Relaxed structures from a DFT study of these cases:
- solid Cu(C7H11N2)(C5H12Si) (C7H11N2 has SMILES CC([NH-])=CC1=NCCC1, C5H12Si has SMILES C=C[Si](C)(C)C); molecular crystal, 4 formula units per primitive cell
- gaseous Cu(C7H11N2)(C5H12Si) (C7H11N2 has SMILES CC([NH-])=CC1=NCCC1, C5H12Si has SMILES C=C[Si](C)(C)C); 4 formula units per primitive cell

They can include metastable forms, forms that only their symmetry keeps from distorting, and reference structures, such as a clean host or a free molecule. Many lattices were held, and may come from another functional.

The crystal (Cu(C7H11N2)(C5H12Si)), relaxed in rev-vdW-DF2 with the lattice free:
{"group": "P2_1/c", "cell": {"a": 21.689, "b": 5.68, "c": 11.736, "beta": 101.99}, "sites": [["C", "4e", 0.0488, 0.0932, 0.1714], ["C", "4e", 0.0935, 0.0091, 0.5317], ["C", "4e", 0.1379, 0.0274, 0.7996], ["C", "4e", 0.1859, 0.1043, 0.1465], ["C", "4e", 0.2306, 0.0129, 0.2407], ["C", "4e", 0.311, 0.6271, 0.4777], ["C", "4e", 0.3173, 0.6759, 0.0656], ["C", "4e", 0.3759, 0.6486, 0.1424], ["C", "4e", 0.3855, 0.1585, 0.35], ["C", "4e", 0.3912, 0.023, 0.7301], ["C", "4e", 0.4463, 0.2087, 0.9058], ["C", "4e", 0.4557, 0.0346, 0.8105], ["Cu", "4e", 0.2679, 0.2207, 0.6709], ["H", "4e", 0.0076, 0.1969, 0.1833], ["H", "4e", 0.0347, 0.5135, 0.5918], ["H", "4e", 0.0506, 0.5907, 0.0374], ["H", "4e", 0.0614, 0.529, 0.7456], ["H", "4e", 0.0832, 0.1116, 0.4501], ["H", "4e", 0.0951, 0.548, 0.3223], ["H", "4e", 0.1306, 0.6203, 0.0257], ["H", "4e", 0.1615, 0.1361, 0.8738], ["H", "4e", 0.1695, 0.6191, 0.2888], ["H", "4e", 0.1812, 0.0095, 0.0632], ["H", "4e", 0.2292, 0.5845, 0.0059], ["H", "4e", 0.2298, 0.0637, 0.3307], ["H", "4e", 0.257, 0.6483, 0.7316], ["H", "4e", 0.2613, 0.5879, 0.4396], ["H", "4e", 0.3333, 0.0353, 0.018], ["H", "4e", 0.3341, 0.6743, 0.4055], ["H", "4e", 0.3548, 0.1253, 0.4122], ["H", "4e", 0.3955, 0.5144, 0.8141], ["H", "4e", 0.4125, 0.724, 0.6348], ["H", "4e", 0.4391, 0.112, 0.9835], ["H", "4e", 0.4717, 0.6405, 0.3451], ["H", "4e", 0.4868, 0.1727, 0.4336], ["H", "4e", 0.4907, 0.0975, 0.7611], ["N", "4e", 0.268, 0.5356, 0.0665], ["N", "4e", 0.3531, 0.1905, 0.7542], ["Si", "4e", 0.1172, 0.2073, 0.6621]]}

A free molecule (12 C, 1 Cu, 23 H, 2 N and 1 Si atoms), relaxed in rev-vdW-DF2:
39
pbc="F F F"
H 2.386 3.201 0.998
H -0.944 1.011 1.981
H 0.788 1.799 3.667
H -0.289 3.12 3.163
H 1.48 3.337 3.089
H 2.529 3.638 -1.98
H 3.808 2.748 -1.129
H 1.31 0.04 -3.078
H 0.728 1.69 -3.391
H 3.542 0.801 -2.559
H 3.114 2.052 -3.754
H -4.037 -3.308 0.432
H -2.868 -4.545 0.953
H -2.926 -4.032 -0.753
H -1.106 -1.123 2.743
H -1.979 -2.628 3.112
H -2.881 -1.196 2.568
H 0.759 -2.251 0.601
H 0.147 -3.371 -0.642
H 0.173 -3.87 1.062
H -0.717 -1.55 -2.143
H -1.875 -0.187 -2.594
H -2.95 -0.305 -0.37
C 1.643 2.492 0.631
C 0.652 2.068 1.529
C 1.766 2.084 -0.707
N -0.306 1.198 1.206
N 0.981 1.217 -1.342
C 0.666 2.617 2.938
C 2.837 2.635 -1.632
C 1.397 1.086 -2.747
C 2.838 1.619 -2.782
C -3.009 -3.678 0.287
C -1.946 -1.763 2.43
C -0.006 -3.015 0.39
C -1.427 -0.79 -1.796
C -2.035 -0.896 -0.528
Si -1.74 -2.329 0.645
Cu -0.506 0.38 -0.496

A free molecule (12 C, 1 Cu, 23 H, 2 N and 1 Si atoms), relaxed in rev-vdW-DF2:
39
pbc="F F F"
H 2.569 -3.185 -0.416
H -0.822 -1.356 -1.83
H -0.021 -3.563 -2.666
H 1.748 -3.696 -2.484
H 1.034 -2.29 -3.317
H 2.612 -3.161 2.596
H 3.879 -2.338 1.662
H 1.171 0.488 3.095
H 0.659 -1.127 3.633
H 3.457 -0.218 2.771
H 3.043 -1.298 4.127
H -4.162 2.979 -1.094
H -3.032 4.185 -1.756
H -3.151 3.944 0.006
H -1.009 0.638 -2.906
H -1.922 2.023 -3.545
H -2.792 0.647 -2.833
H 0.683 2.188 -0.877
H -0.054 3.45 0.143
H 0.045 3.679 -1.615
H -0.882 1.811 1.858
H -2 0.477 2.466
H -2.979 0.208 0.211
C 1.779 -2.471 -0.187
C 0.805 -2.243 -1.171
C 1.825 -1.859 1.077
N -0.207 -1.388 -1.016
N 0.973 -0.952 1.546
C 0.904 -2.994 -2.478
C 2.884 -2.206 2.11
C 1.324 -0.589 2.928
C 2.786 -1.031 3.092
C -3.163 3.427 -0.966
C -1.891 1.275 -2.737
C -0.13 2.93 -0.826
C -1.542 0.975 1.604
C -2.097 0.86 0.312
Si -1.811 2.114 -1.053
Cu -0.515 -0.331 0.532
